Relaxed point defects in MgHfN2 (I41/amd)

Each is one defect in a periodic cell, named by the atoms that it adds and removes. Nearby atoms may have rearranged, and its site needn't be the most stable one. Unless it was free, the lattice is the bulk crystal's, which may come from another functional.

Co in place of one Hf atom (CoHf19Mg20N40, charge -1, atomic moments summing to 2 μB), loosely relaxed in r2SCAN:
80
Lattice="-8.8368 4.4184 0 -4.4184 -8.8368 0 4.4184 0 9.1421" pbc="T T T"
N -6.624 -1.107 1.033
N -6.62 -5.528 1.053
Hf -6.62 -3.316 1.135
Hf -2.21 -3.312 1.138
N -11.053 -1.112 1.056
Mg -8.838 -1.116 1.131
N -2.205 -1.102 1.053
N -6.632 3.314 1.052
Mg -8.834 -5.524 1.157
Mg -4.418 -5.536 1.229
Hf -11.081 -3.325 1.215
N -8.825 -3.322 1.228
N -4.415 -3.303 1.227
Mg -4.415 -1.1 1.158
Mg 0.001 -1.095 1.226
N -8.841 1.091 1.225
Hf -6.637 1.099 1.15
N -4.429 1.104 1.237
Hf -2.16 1.104 1.225
N -4.418 -7.737 1.38
N -10.984 -3.318 3.344
N -6.621 -3.311 3.322
N -2.209 -3.316 3.327
N -6.634 1.098 3.325
Mg -6.604 -5.551 3.426
Mg -2.228 -5.554 3.418
Hf -8.832 -3.324 3.417
Hf -4.411 -3.317 3.423
Hf -0.013 -3.319 3.426
Mg -6.628 -1.109 3.423
Mg -2.191 -1.083 3.431
Hf -4.422 1.105 3.423
N -2.268 1.103 3.352
Mg -6.649 3.332 3.421
Co -4.42 -7.736 3.451
N -8.835 -5.529 3.521
N -4.422 -5.488 3.502
N -8.825 -1.108 3.517
N -4.431 -1.111 3.521
N 0.003 -1.149 3.498
N 0.003 1.101 5.472
Mg -2.206 -7.733 5.601
Hf -4.413 -5.565 5.63
N -8.82 -3.321 5.614
N -4.416 -3.307 5.616
N -0.002 -3.329 5.614
Hf 0.007 -1.062 5.629
N -4.434 1.107 5.622
Mg -2.21 1.106 5.631
Mg -6.617 -3.322 5.691
Mg -2.21 -3.318 5.714
Hf -8.832 -1.099 5.699
Hf -4.426 -1.11 5.71
Mg -6.636 1.108 5.717
Hf -4.415 3.307 5.705
N -6.619 -5.536 5.794
N -2.212 -5.544 5.795
N -6.628 -1.112 5.813
N -2.205 -1.095 5.79
N 2.205 -1.093 5.791
N -4.418 -5.549 7.89
N -0.001 -5.541 7.892
Mg -8.838 -3.323 7.909
N -4.421 -1.11 7.899
N 0.005 -1.077 7.88
N -4.419 3.32 7.893
Hf -2.218 -5.552 7.997
Hf -6.62 -5.521 7.996
Mg -4.42 -3.331 7.997
Mg 0 -3.312 7.979
Hf -6.638 -1.129 8.015
Hf -2.191 -1.099 7.978
Hf 2.198 -1.082 7.996
Mg -4.423 1.105 7.996
N -2.193 -7.736 8.116
N -6.644 -3.323 8.108
N -2.202 -3.32 8.081
N 2.201 -3.313 8.094
N -2.203 1.102 8.092
Mg 0.008 1.105 8.107

Co in place of one Hf atom (CoHf19Mg20N40, charge +1, atomic moments summing to 1.8 μB), loosely relaxed in r2SCAN:
80
Lattice="-8.8368 4.4184 0 -4.4184 -8.8368 0 4.4184 0 9.1421" pbc="T T T"
N -6.625 -1.107 1.04
N -6.618 -5.53 1.052
Hf -6.62 -3.319 1.13
Hf -2.213 -3.309 1.131
N -11.055 -1.109 1.054
Mg -8.839 -1.114 1.137
N -2.202 -1.102 1.053
Hf -6.646 1.1 1.142
N -6.635 3.316 1.053
Mg -8.834 -5.524 1.168
Mg -4.418 -5.529 1.208
Hf -11.079 -3.322 1.196
N -8.842 -3.322 1.242
N -4.42 -3.314 1.239
Mg -4.414 -1.103 1.163
Mg -0.001 -1.102 1.208
N -8.837 1.097 1.237
Hf -2.156 1.104 1.209
N -4.414 1.102 1.251
N -4.419 -7.734 1.399
N -6.636 -3.322 3.333
N -2.21 -3.316 3.332
N -6.617 1.108 3.333
Co -4.416 -7.724 3.4
Mg -6.603 -5.554 3.425
Mg -2.232 -5.554 3.417
N -11.061 -3.316 3.359
Hf -8.822 -3.325 3.422
Hf -4.41 -3.295 3.433
Hf -0.018 -3.331 3.435
Mg -6.63 -1.109 3.422
Mg -2.186 -1.082 3.429
Hf -4.433 1.111 3.424
N -2.188 1.1 3.369
Mg -6.652 3.336 3.421
N -4.42 -5.579 3.484
N -8.835 -5.528 3.517
N -8.833 -1.092 3.511
N -4.423 -1.127 3.512
N 0.001 -1.07 3.482
N 0.004 1.103 5.435
Mg -2.216 -7.732 5.609
N -8.83 -3.313 5.605
N -4.417 -3.329 5.599
N -0.002 -3.305 5.598
N -4.425 1.1 5.612
Mg -2.199 1.101 5.633
Hf -4.412 -5.576 5.659
Mg -6.618 -3.324 5.691
Mg -2.21 -3.318 5.715
Hf -8.835 -1.103 5.707
Hf -4.423 -1.103 5.717
Hf 0.008 -1.055 5.651
Mg -6.635 1.11 5.716
Hf -4.416 3.302 5.703
N -6.621 -5.533 5.799
N -2.211 -5.538 5.801
N -6.628 -1.111 5.811
N -2.209 -1.1 5.797
N 2.208 -1.093 5.797
N -4.416 -5.556 7.882
N 0.001 -5.537 7.889
Mg -8.839 -3.322 7.884
N -4.42 -1.113 7.895
N 0.006 -1.073 7.874
N -4.418 3.319 7.889
Hf -6.626 -5.53 7.998
Hf -2.212 -5.55 7.999
Mg -4.421 -3.332 7.997
Mg 0.001 -3.31 7.978
Hf -6.64 -1.124 8.012
Hf -2.195 -1.101 7.984
Hf 2.204 -1.086 7.998
Mg -4.423 1.104 7.995
N -2.19 -7.737 8.126
N -6.647 -3.326 8.114
N -2.205 -3.321 8.09
N 2.204 -3.315 8.096
N -2.201 1.098 8.101
Mg 0.01 1.102 8.13

Co in place of one Hf atom (CoHf19Mg20N40, charge -3, atomic moments summing to 2.1 μB), loosely relaxed in r2SCAN:
80
Lattice="-8.8368 4.4184 0 -4.4184 -8.8368 0 4.4184 0 9.1421" pbc="T T T"
N -6.625 -1.109 1.037
N -4.415 -7.736 1.097
Mg -8.834 -5.525 1.143
N -6.613 -5.53 1.058
Hf -6.628 -3.317 1.142
Hf -2.211 -3.314 1.14
N -11.055 -1.113 1.059
Mg -8.842 -1.122 1.137
N -2.203 -1.104 1.057
Hf -6.621 1.101 1.15
N -6.638 3.315 1.058
Mg -4.417 -5.542 1.217
Hf -11.154 -3.325 1.243
N -8.812 -3.322 1.226
N -4.411 -3.301 1.224
Mg -4.409 -1.094 1.15
Mg -0.001 -1.094 1.21
N -8.846 1.083 1.219
N -4.441 1.106 1.225
Hf -2.093 1.104 1.243
N -6.614 -3.309 3.325
N -2.209 -3.317 3.326
N -6.64 1.092 3.328
Co -4.42 -7.744 3.417
Mg -6.592 -5.558 3.428
Mg -2.24 -5.563 3.422
N -10.961 -3.32 3.357
Hf -8.85 -3.326 3.412
Hf -4.411 -3.336 3.435
Hf -0.009 -3.304 3.433
Mg -6.628 -1.109 3.425
Mg -2.181 -1.076 3.428
Hf -4.404 1.106 3.411
N -2.293 1.101 3.362
Mg -6.661 3.336 3.425
N -8.836 -5.529 3.519
N -4.419 -5.444 3.494
N -0.001 -1.193 3.49
N -8.828 -1.12 3.521
N -4.427 -1.1 3.523
Mg -2.226 -7.734 5.618
Hf -4.414 -5.634 5.608
N -8.817 -3.323 5.626
N -4.41 -3.295 5.626
N -0.003 -3.336 5.624
Hf 0.004 -0.988 5.604
N -4.437 1.11 5.627
Mg -2.193 1.109 5.632
Mg -6.61 -3.325 5.7
Mg -2.207 -3.318 5.715
Hf -8.835 -1.101 5.701
Hf -4.418 -1.113 5.704
Mg -6.642 1.112 5.712
Hf -4.416 3.315 5.706
N -6.619 -5.533 5.793
N -2.211 -5.542 5.795
N -6.625 -1.111 5.809
N -2.206 -1.095 5.789
N 2.205 -1.095 5.79
N 0 1.105 5.752
N -4.418 -5.519 7.915
N 0 -5.527 7.889
N -4.423 -1.105 7.905
N 0.001 -1.111 7.904
N -4.42 3.308 7.884
Hf -2.225 -5.561 7.998
Hf -6.608 -5.51 7.997
Mg -8.837 -3.324 8.004
Mg -4.419 -3.329 7.996
Mg 0 -3.312 7.965
Hf -6.639 -1.138 8.007
Hf -2.185 -1.099 7.98
Hf 2.186 -1.073 7.996
Mg -4.422 1.105 7.995
Mg 0.007 1.105 8.009
N -2.213 -7.734 8.105
N -6.618 -3.321 8.085
N -2.202 -3.316 8.08
N 2.204 -3.314 8.093
N -2.218 1.102 8.102

Co in place of one Hf atom (CoHf19Mg20N40, charge -2, atomic moments summing to 2.9 μB), loosely relaxed in r2SCAN:
80
Lattice="-8.8368 4.4184 0 -4.4184 -8.8368 0 4.4184 0 9.1421" pbc="T T T"
N -6.626 -1.107 1.037
Mg -8.834 -5.525 1.146
N -6.618 -5.526 1.053
Hf -6.626 -3.315 1.138
Hf -2.21 -3.314 1.137
N -11.052 -1.109 1.053
Mg -8.84 -1.117 1.135
Mg -4.412 -1.099 1.148
N -2.205 -1.105 1.051
Hf -6.623 1.099 1.145
N -6.635 3.314 1.052
N -4.416 -7.737 1.194
Mg -4.417 -5.54 1.212
Hf -11.116 -3.324 1.202
N -8.822 -3.321 1.229
N -4.414 -3.305 1.226
Mg -0.001 -1.095 1.21
N -8.842 1.089 1.225
N -4.431 1.105 1.231
Hf -2.132 1.108 1.203
N -10.994 -3.323 3.338
N -6.624 -3.309 3.32
N -2.21 -3.318 3.323
N -6.632 1.093 3.323
N -2.261 1.104 3.34
Co -4.419 -7.74 3.447
Mg -6.595 -5.552 3.425
Mg -2.239 -5.558 3.42
Hf -8.848 -3.325 3.415
Hf -4.414 -3.329 3.43
Hf -0.01 -3.308 3.431
Mg -6.627 -1.11 3.425
Mg -2.18 -1.081 3.428
Hf -4.408 1.105 3.419
Mg -6.658 3.33 3.424
N -8.836 -5.528 3.522
N -4.421 -5.453 3.51
N 0.002 -1.182 3.509
N -8.831 -1.118 3.524
N -4.423 -1.099 3.524
Mg -2.222 -7.734 5.629
Hf -4.416 -5.6 5.635
N -8.824 -3.321 5.62
N -4.414 -3.3 5.622
N -0.001 -3.332 5.622
Hf 0.006 -1.03 5.633
N -4.431 1.108 5.622
Mg -2.196 1.106 5.642
Mg -6.615 -3.322 5.699
Mg -2.208 -3.317 5.713
Hf -8.834 -1.103 5.704
Hf -4.42 -1.113 5.706
Mg -6.637 1.109 5.711
N 0.001 1.103 5.676
Hf -4.417 3.312 5.706
N -6.623 -5.533 5.795
N -2.209 -5.54 5.798
N -6.627 -1.111 5.81
N -2.21 -1.098 5.795
N 2.205 -1.098 5.793
N -4.418 -5.525 7.905
N -0.001 -5.53 7.895
N -4.419 -1.107 7.904
N 0.002 -1.105 7.898
N -4.419 3.311 7.89
Hf -2.221 -5.55 7.994
Hf -6.615 -5.516 7.995
Mg -8.837 -3.322 8.001
Mg -4.421 -3.328 7.994
Mg 0.001 -3.313 7.971
Hf -6.636 -1.126 8.007
Hf -2.19 -1.099 7.982
Hf 2.195 -1.082 7.998
Mg -4.42 1.104 7.995
Mg 0.007 1.104 8.014
N -2.207 -7.737 8.105
N -6.625 -3.321 8.091
N -2.204 -3.319 8.08
N 2.206 -3.315 8.09
N -2.213 1.103 8.096

Co in place of one Hf atom (CoHf19Mg20N40, atomic moments summing to 1 μB), loosely relaxed in r2SCAN:
80
Lattice="-8.8368 4.4184 0 -4.4184 -8.8368 0 4.4184 0 9.1421" pbc="T T T"
N -6.625 -1.106 1.039
N -6.619 -5.528 1.052
Hf -6.62 -3.314 1.125
Hf -2.21 -3.311 1.131
N -11.052 -1.108 1.052
Mg -8.84 -1.114 1.135
N -2.204 -1.102 1.054
Hf -6.639 1.1 1.141
N -6.633 3.316 1.054
Mg -8.834 -5.524 1.162
Mg -4.416 -5.531 1.218
Hf -11.09 -3.319 1.176
N -8.843 -3.321 1.247
N -4.42 -3.31 1.238
Mg -4.413 -1.103 1.161
Mg -0.002 -1.102 1.215
N -8.833 1.094 1.237
Hf -2.148 1.103 1.19
N -4.41 1.102 1.257
N -4.416 -7.736 1.382
N -6.64 -3.319 3.33
N -2.211 -3.316 3.33
N -6.617 1.103 3.335
Co -4.419 -7.734 3.438
N -2.26 -7.738 3.354
Mg -6.599 -5.546 3.426
Mg -2.237 -5.549 3.416
Hf -8.815 -3.323 3.413
Hf -4.407 -3.304 3.429
Hf -0.02 -3.327 3.431
Mg -6.628 -1.11 3.424
Mg -2.182 -1.088 3.431
Hf -4.442 1.107 3.421
N -2.155 1.103 3.363
Mg -6.656 3.327 3.423
N -8.835 -5.528 3.516
N -4.421 -5.543 3.491
N -8.838 -1.103 3.511
N -4.418 -1.115 3.514
N 0.002 -1.096 3.489
N 0.003 1.103 5.489
Mg -2.218 -7.732 5.616
N -8.835 -3.318 5.6
N -4.418 -3.315 5.6
N -0.001 -3.319 5.601
N -4.42 1.102 5.608
Mg -2.197 1.101 5.643
Hf -4.411 -5.572 5.656
Mg -6.618 -3.323 5.687
Mg -2.211 -3.317 5.71
Hf -8.834 -1.099 5.71
Hf -4.423 -1.11 5.721
Hf 0.003 -1.056 5.654
Mg -6.634 1.109 5.713
Hf -4.417 3.302 5.709
N -6.622 -5.536 5.794
N -2.21 -5.54 5.794
N -6.628 -1.111 5.806
N -2.208 -1.099 5.794
N 2.204 -1.094 5.794
N -4.417 -5.549 7.889
N -0.002 -5.537 7.891
Mg -8.839 -3.322 7.9
N -4.42 -1.111 7.897
N 0.004 -1.078 7.882
N -4.418 3.318 7.891
Hf -6.621 -5.524 7.996
Hf -2.218 -5.547 7.995
Mg -4.425 -3.33 7.993
Mg 0 -3.311 7.979
Hf -6.637 -1.124 8.007
Hf -2.194 -1.101 7.982
Hf 2.201 -1.091 7.998
Mg -4.42 1.103 7.997
N -2.188 -7.737 8.118
N -6.648 -3.323 8.104
N -2.208 -3.321 8.086
N 2.204 -3.315 8.094
N -2.199 1.102 8.1
Mg 0.013 1.102 8.113
